Relaxed structures: P41212 SiO2(101) on R-3 MgTiO3(0001)

1 cell of SiO2(101) on 2 of MgTiO3(0001), with [010] along [1-210]; the film is strained by +3.3% and +1.8% in the plane and +0.4% along its normal. The learned potential PET-MAD placed the film on the substrate, for up to three pairs of terminations. DFT then relaxed up to 6 Å on each side of the interface, with the rest of the substrate held and the rest of the film rigid, and the same atoms of each slab alone.

The interface (16 Mg, 88 O, 20 Si and 16 Ti atoms), relaxed in r2SCAN+rVV10:
140
Lattice="5.0446 0 0 0 8.7375 0 0 0 53.76" pbc="T T F"
Mg 2.519 4.367 7.406
Mg 5.042 8.736 7.406
O 1.862 0.048 7.736
O 4.069 1.589 7.735
O 1.63 2.729 7.737
O 4.384 4.417 7.736
O 1.547 5.957 7.735
O 4.152 7.098 7.737
Ti 5.041 2.912 8.56
Ti 2.519 7.28 8.56
Ti 2.519 1.456 9.069
Ti 5.042 5.825 9.069
O 0.848 1.59 9.934
O 3.476 2.838 9.933
O 0.72 4.308 9.932
O 3.37 5.959 9.934
O 0.954 7.207 9.933
O 3.242 8.677 9.932
Mg 0 0.001 10.884
Mg 2.522 4.369 10.884
Mg 0 2.913 11.426
Mg 2.522 7.282 11.426
O 1.538 0.084 12.35
O 4.203 1.29 12.35
O 1.826 2.995 12.35
O 4.061 4.453 12.35
O 1.681 5.659 12.35
O 4.348 7.363 12.35
Ti 2.522 1.456 13.152
Ti 0 5.825 13.152
Ti 0 0 13.765
Ti 2.522 4.369 13.765
O 3.364 0.166 14.568
O 0.984 1.372 14.568
O 3.219 2.83 14.568
O 0.842 4.535 14.568
O 3.506 5.741 14.568
O 0.697 7.199 14.568
Mg 0 2.913 15.464
Mg 2.522 7.281 15.464
Mg 2.522 1.456 16.055
Mg 0 5.825 16.055
O 4.348 1.538 16.951
O 1.538 2.996 16.951
O 4.203 4.203 16.951
O 1.826 5.907 16.951
O 4.061 7.365 16.951
O 1.681 8.572 16.951
Ti 0 0 17.753
Ti 2.522 4.369 17.753
Ti 0 2.913 18.367
Ti 2.522 7.281 18.367
O 0.697 1.374 19.169
O 3.364 3.078 19.169
O 0.984 4.285 19.169
O 3.219 5.743 19.169
O 0.842 7.447 19.169
O 3.506 8.654 19.169
Mg 2.53 1.45 20.1
Mg 5.038 5.822 20.152
Mg 2.525 4.363 20.543
Mg 5.035 8.726 20.679
O 1.836 0.046 21.561
O 4.08 1.548 21.573
O 4.201 7.099 21.609
O 1.707 2.866 21.67
O 4.191 4.422 21.717
O 1.611 5.782 21.691
Ti 2.526 7.304 22.507
Ti 5.031 2.863 22.564
Ti 2.535 1.424 22.973
Ti 5.029 5.824 23.06
Mg 2.524 4.357 23.23
O 0.867 1.567 23.734
O 3.479 2.754 23.806
O 0.681 4.308 23.819
O 0.969 7.187 23.763
O 3.211 8.661 23.767
O 3.395 5.98 23.889
Mg 5.035 8.717 24.381
O 0.137 0.06 26.262
O 0.627 2.675 27.104
Si 0.742 1.034 27.299
O 4.029 4.679 27.53
O 2.344 0.889 27.604
Si 2.926 5.773 27.609
O 1.479 5.191 27.767
Si 0.384 3.96 27.972
O 3.296 7.207 28.07
Si 3.379 0.097 28.512
O 4.87 0.69 28.663
O 0.3 3.595 29.545
O 2.773 0.148 30.003
Si 0.46 3.905 31.125
O 0.158 5.489 31.225
Si 2.507 8.549 31.528
O 1.984 3.581 31.568
O 0.997 7.987 31.659
O 3.519 7.374 31.989
O 4.506 3.045 32.082
Si 5.029 6.813 32.121
O 2.687 1.14 32.437
Si 2.982 2.733 32.512
O 0.261 6.388 33.651
O 2.788 3.233 34.031
Si 0.46 6.89 35.17
O 0.163 8.482 35.244
Si 2.507 2.808 35.56
O 1.984 6.578 35.6
O 0.997 2.247 35.691
O 3.519 1.634 36.022
O 4.506 6.042 36.114
Si 5.029 1.073 36.154
O 2.687 4.138 36.47
Si 2.982 5.73 36.544
O 0.261 0.648 37.684
O 2.788 6.231 38.064
Si 0.46 1.15 39.202
O 0.163 2.742 39.276
O 1.984 0.838 39.633
Si 2.507 5.806 39.593
O 0.997 5.244 39.724
O 4.506 0.302 40.147
O 3.519 4.631 40.054
Si 5.029 4.07 40.186
O 2.685 7.128 40.518
Si 2.981 8.721 40.565
O 0.254 3.685 41.715
O 2.799 0.403 42.121
Si 0.675 3.798 43.259
O 2.181 3.309 43.407
O 0.617 5.475 43.577
Si 2.751 8.735 43.666
Si 0.201 6.939 43.833
O 3.749 7.407 43.877
O 1.262 8.079 43.968
O 4.673 3.075 44.187
O 3.038 1.161 44.673
Si 3.123 2.857 44.72
O 2.724 3.563 46.023

The strained slab of P41212 SiO2(101) alone (40 O and 20 Si atoms), relaxed in r2SCAN+rVV10:
60
Lattice="5.0446 0 0 0 8.7375 0 0 0 33.6" pbc="T T F"
O 0.23 0.045 6.83
Si 0.68 0.903 8.01
O 0.548 2.604 7.976
O 2.258 0.82 8.521
O 3.94 4.558 8.611
O 1.384 5.077 8.774
Si 2.838 5.646 8.755
Si 0.32 3.804 8.951
O 3.184 7.114 9.061
Si 3.299 0.038 9.411
O 4.811 0.543 9.391
O 0.3 3.42 10.513
O 2.812 0.108 10.949
Si 0.486 3.807 12.07
O 0.189 5.398 12.148
O 2.012 3.491 12.504
Si 2.536 8.459 12.464
O 1.025 7.897 12.595
O 3.548 7.284 12.925
O 4.535 2.955 13.018
Si 0.013 6.723 13.057
O 2.715 1.05 13.373
Si 3.01 2.642 13.448
O 0.289 6.298 14.587
O 2.816 3.143 14.967
Si 0.488 6.8 16.106
O 0.191 8.392 16.18
Si 2.536 2.718 16.497
O 2.012 6.488 16.536
O 1.025 2.157 16.628
O 3.548 1.544 16.958
Si 0.013 0.983 17.09
O 4.535 5.952 17.05
O 2.715 4.047 17.406
Si 3.01 5.64 17.48
O 0.289 0.558 18.62
O 2.816 6.141 19
Si 0.488 1.06 20.139
O 0.191 2.651 20.212
Si 2.536 5.716 20.529
O 2.012 0.748 20.569
O 1.025 5.154 20.66
O 3.548 4.541 20.99
O 4.535 0.212 21.083
Si 0.013 3.98 21.122
O 2.714 7.037 21.454
Si 3.009 8.631 21.501
O 0.283 3.595 22.651
O 2.828 0.313 23.057
Si 0.704 3.708 24.195
O 2.21 3.219 24.343
O 0.645 5.385 24.513
Si 2.779 8.645 24.602
Si 0.229 6.849 24.769
O 3.777 7.317 24.813
O 1.29 7.989 24.904
O 4.701 2.985 25.123
O 3.067 1.071 25.609
Si 3.151 2.767 25.657
O 2.753 3.473 26.96
